Relaxed surfaces of ZrHf2N (C2/c)

Miller indices refer to the conventional cell with roughly a = 9.7 Å, b = 5.6 Å, c = 6.1 Å, beta = 122.0°. A slab's termination, or an adsorbate's site, needn't be the most stable one. Unless it was free, the lattice is the bulk crystal's, which may come from another functional.

A (310) slab (40 Hf, 20 N and 20 Zr atoms), relaxed in r2SCAN:
80
Lattice="6.0972 0 0 -1.0097 18.647 0 0 0 27.4082" pbc="T T F"
N 1.958 0.304 8.288
N 3.812 16.42 8.544
Zr 4.475 3.042 8.625
N 1.239 7.226 8.616
Zr 0.939 12.256 8.628
Hf 2.825 18.36 8.58
Hf 5.432 6.06 8.688
Hf 0.14 9.092 8.699
Hf 1.936 15.282 8.718
Zr 1.391 2.176 8.925
Hf -0.354 17.511 8.948
Hf 2.39 5.372 9.022
Hf 3.181 8.26 9.029
Zr 4.039 11.439 9.009
Hf 4.983 14.585 9.035
N 4.284 4.717 9.993
N 0.776 13.979 10.021
Hf 5.409 1.051 11.002
Hf 0.11 4.097 10.963
Zr 1.017 7.327 11.042
Hf 2.679 13.388 11.005
Zr 3.58 16.626 11.004
N 1.251 2.146 11.14
Hf 1.91 10.351 11.101
N 3.814 11.486 11.233
Hf 3.14 3.344 11.328
Hf 2.436 0.277 11.441
Hf -0.38 12.638 11.364
Zr 4.067 6.403 11.46
Hf 4.987 9.606 11.482
Zr 0.525 15.691 11.466
N 0.781 9.018 12.526
N 3.306 18.339 12.452
Zr 1.026 2.297 13.428
Hf -0.884 17.752 13.429
Hf 1.913 5.356 13.54
Hf 2.69 8.427 13.49
Zr 3.588 11.627 13.495
Hf 4.461 14.689 13.574
N 3.816 6.517 13.704
N 0.262 15.841 13.704
Hf 2.161 16.992 13.834
Zr 4.043 1.408 13.913
Hf 4.941 4.607 13.919
Hf -0.379 7.679 13.868
Zr 0.508 10.737 13.98
Hf 1.408 13.929 13.979
N 0.753 4.016 14.882
N 3.316 13.342 14.956
Hf 2.644 3.429 15.926
Zr 3.564 6.632 15.948
Zr -0.001 15.991 15.942
Hf 1.914 0.396 16.044
Hf 5.195 12.757 15.967
Hf 4.491 9.691 16.08
N 3.817 1.548 16.175
Hf 5.721 2.683 16.307
N 0.283 10.889 16.269
Zr 0.517 5.708 16.366
Hf 1.424 8.938 16.445
Hf 2.222 11.984 16.406
Zr 3.041 15.056 16.404
Hf 3.942 18.293 16.403
N 3.347 8.317 17.415
N -0.251 17.703 17.387
Zr 3.592 1.596 18.399
Hf 4.45 4.775 18.379
Hf 5.241 7.662 18.386
Hf 1.639 17.097 18.373
Zr 0.143 10.858 18.483
Hf 0.878 14.17 18.46
Hf 1.394 3.943 18.709
Hf 2.199 6.974 18.72
Hf 4.685 16.4 18.69
Zr 0.595 0.778 18.78
N 0.295 5.809 18.792
Zr 3.156 9.993 18.783
Hf 3.797 13.322 18.828
N 2.81 15.262 18.864
N -0.424 12.731 19.12

A (310) slab (20 Hf, 10 N and 10 Zr atoms), relaxed in r2SCAN with the first 16 atoms held:
40
Lattice="6.0972 0 0 2.5437 9.3235 0 0 0 26.3997" pbc="T T F"
Hf 6.223 4.07 10.99
Zr 7.117 7.289 10.996
Hf 5.466 1.011 11.088
N 1.272 2.172 11.222
Hf 3.175 3.334 11.357
Zr 4.068 6.379 11.449
Hf 2.418 0.274 11.455
N 6.864 9.007 12.463
Zr 1.019 2.31 13.477
Hf 2.67 8.415 13.472
Hf 1.913 5.356 13.569
N 3.816 6.517 13.704
Hf 5.718 7.678 13.839
Zr 4.068 1.401 13.931
Hf 4.961 4.619 13.936
N 6.864 4.028 14.945
N 1.97 0.316 8.268
N 7.361 7.119 8.543
Zr 4.508 2.995 8.642
Hf 6.383 9.053 8.594
Hf 5.484 5.974 8.702
Hf 3.198 8.223 8.949
Zr 1.405 2.167 8.968
Hf 2.432 5.299 9.005
N 4.317 4.675 10.013
Hf 2.66 3.435 15.96
Zr 3.565 6.656 15.951
Hf 1.938 0.389 16.073
N 3.835 1.547 16.204
Hf 5.735 2.687 16.349
Zr 6.616 5.73 16.386
Hf 7.525 8.967 16.438
N 3.34 8.357 17.422
Zr 3.611 1.61 18.429
Hf 4.453 4.816 18.389
Hf 5.235 7.718 18.377
Hf 1.395 3.978 18.745
Hf 2.2 7.018 18.721
Zr 0.634 0.771 18.798
N 6.396 5.851 18.807

A (100) slab (24 Hf, 12 N and 12 Zr atoms), relaxed in r2SCAN:
48
Lattice="6.0972 0 0 0 11.1258 0 0 0 27.4778" pbc="T T F"
Zr 1.403 2.483 7.74
Zr 4.443 3.097 7.748
Hf 5.475 0.439 8.999
Hf 2.419 5.122 9.034
Hf 5.483 5.856 9.005
Hf 2.442 10.842 8.968
N 1.211 6.954 9.421
N 4.263 9.735 9.389
N 1.246 1.403 9.637
N 4.288 4.165 9.663
Hf 3.109 7.937 10.064
Hf 0.058 8.753 10.079
Hf 3.14 2.366 10.333
Hf 0.089 3.193 10.317
Zr 4.081 10.617 11.628
Zr 0.996 0.455 11.672
Zr 4.045 5.108 11.716
Zr 1.033 6.056 11.673
Hf 4.99 7.915 13.038
Hf 1.913 3.213 13.145
Hf 1.935 8.747 13.054
Hf 4.957 2.378 13.162
N 0.767 1.391 13.739
N 0.767 6.954 13.739
N 3.821 9.709 13.686
N 3.81 4.198 13.792
Hf 2.674 0.403 14.316
Hf 5.718 10.694 14.332
Hf 5.696 5.16 14.424
Hf 2.641 5.992 14.44
Zr 0.539 2.326 15.806
Zr 3.55 3.29 15.85
Zr 0.501 7.851 15.805
Zr 3.587 8.799 15.762
Hf 4.491 0.415 17.145
Hf 1.445 10.714 17.161
Hf 1.476 5.154 17.398
Hf 4.523 5.97 17.414
N 0.288 1.379 17.841
N 3.344 9.742 17.815
N 3.369 4.172 18.088
N 0.323 6.953 18.057
Hf 5.212 8.785 18.444
Hf 2.156 2.342 18.478
Hf 5.189 3.066 18.509
Hf 2.149 8.051 18.473
Zr 0.131 0.299 19.738
Zr 3.189 10.81 19.729

A (11-1) slab (24 Hf, 12 N and 12 Zr atoms), relaxed in r2SCAN:
48
Lattice="6.137 0 0 -0.1707 11.2248 0 0 0 27.294" pbc="T T F"
Hf 2.278 6.665 7.77
Hf 5.377 7.368 7.777
Zr 4.393 4.658 8.909
Hf 1.311 3.889 8.985
Hf 1.295 9.327 9.03
Zr 4.332 10.121 8.953
N 5.621 2.805 9.375
N 2.461 11.177 9.41
N 2.488 5.614 9.603
N 5.532 8.391 9.647
Zr 0.663 0.947 9.993
Hf 3.723 1.8 10.01
Zr 0.533 6.543 10.346
Hf 3.613 7.436 10.278
Hf 5.784 3.635 11.559
Hf 2.787 4.712 11.613
Hf 2.649 10.357 11.616
Hf 5.746 9.322 11.674
Zr 1.897 1.84 12.918
Hf 4.958 0.941 12.955
Zr 1.826 7.479 13.041
Hf 4.902 6.601 13.118
N 3.068 0 13.647
N 6.089 2.773 13.58
N 2.983 5.612 13.647
N -0.123 8.452 13.714
Hf 1.064 4.624 14.176
Zr 4.14 3.746 14.253
Hf 1.008 10.283 14.339
Zr 4.069 9.385 14.376
Hf 0.22 1.903 15.62
Hf 3.317 0.868 15.678
Hf 3.18 6.513 15.681
Hf 0.182 7.589 15.735
Zr 5.433 4.682 16.948
Hf 2.354 3.789 17.016
Hf 2.244 9.425 17.284
Zr 5.303 10.278 17.301
N 0.435 2.834 17.647
N 3.478 5.611 17.691
N 3.505 0.048 17.884
N 0.346 8.42 17.919
Zr 1.635 1.104 18.341
Hf 4.672 1.898 18.264
Hf 4.655 7.336 18.309
Zr 1.573 6.567 18.385
Hf 0.589 3.857 19.517
Hf 3.688 4.56 19.524

A (30-1) slab (28 Hf, 14 N and 14 Zr atoms), relaxed in r2SCAN:
56
Lattice="5.5629 0 0 0 15.6059 0 0 0 24.8906" pbc="T T F"
Hf 0.215 1.367 7.625
Hf 2.566 9.17 7.625
Hf 2.549 3.902 7.702
Zr 0.33 6.393 7.659
Hf 0.233 11.705 7.702
Zr 2.452 14.196 7.659
N 4.142 2.54 7.768
N 4.202 10.343 7.768
N 1.462 5.189 9.092
N 1.32 12.992 9.092
Zr 3.134 1.197 9.191
Hf 5.192 3.909 9.163
Zr 5.211 9 9.191
Hf 3.152 11.712 9.163
Hf 3.27 6.529 9.26
Hf 5.074 14.332 9.26
Hf 0.458 6.447 10.731
Hf 2.323 14.25 10.731
Zr 2.286 3.863 10.808
N 4.242 7.753 10.847
Zr 0.496 11.666 10.808
N 4.102 15.556 10.847
Hf 0.336 1.262 10.921
Hf 2.445 9.065 10.921
Hf 3.153 1.223 12.391
N 1.391 2.547 12.445
Zr 3.321 6.448 12.445
Hf 5.192 9.026 12.391
N 1.391 10.35 12.445
Zr 5.023 14.251 12.445
Hf 5.192 3.871 12.499
Hf 3.153 11.674 12.499
Hf 2.445 3.832 13.969
N 4.242 5.144 14.044
Hf 0.336 11.635 13.969
N 4.102 12.947 14.044
Zr 0.496 1.231 14.082
Zr 2.286 9.033 14.082
Hf 0.458 6.45 14.159
Hf 2.323 14.253 14.159
Hf 3.27 6.368 15.631
Hf 5.074 14.171 15.631
Hf 3.152 1.185 15.727
Zr 5.211 3.897 15.699
Hf 5.192 8.988 15.727
Zr 3.134 11.7 15.699
N 1.462 7.708 15.798
N 1.32 15.511 15.798
N 4.202 2.554 17.122
N 4.142 10.357 17.122
Hf 0.233 1.192 17.188
Zr 0.33 6.504 17.231
Hf 2.549 8.994 17.188
Zr 2.452 14.307 17.231
Hf 2.566 3.727 17.266
Hf 0.215 11.53 17.266
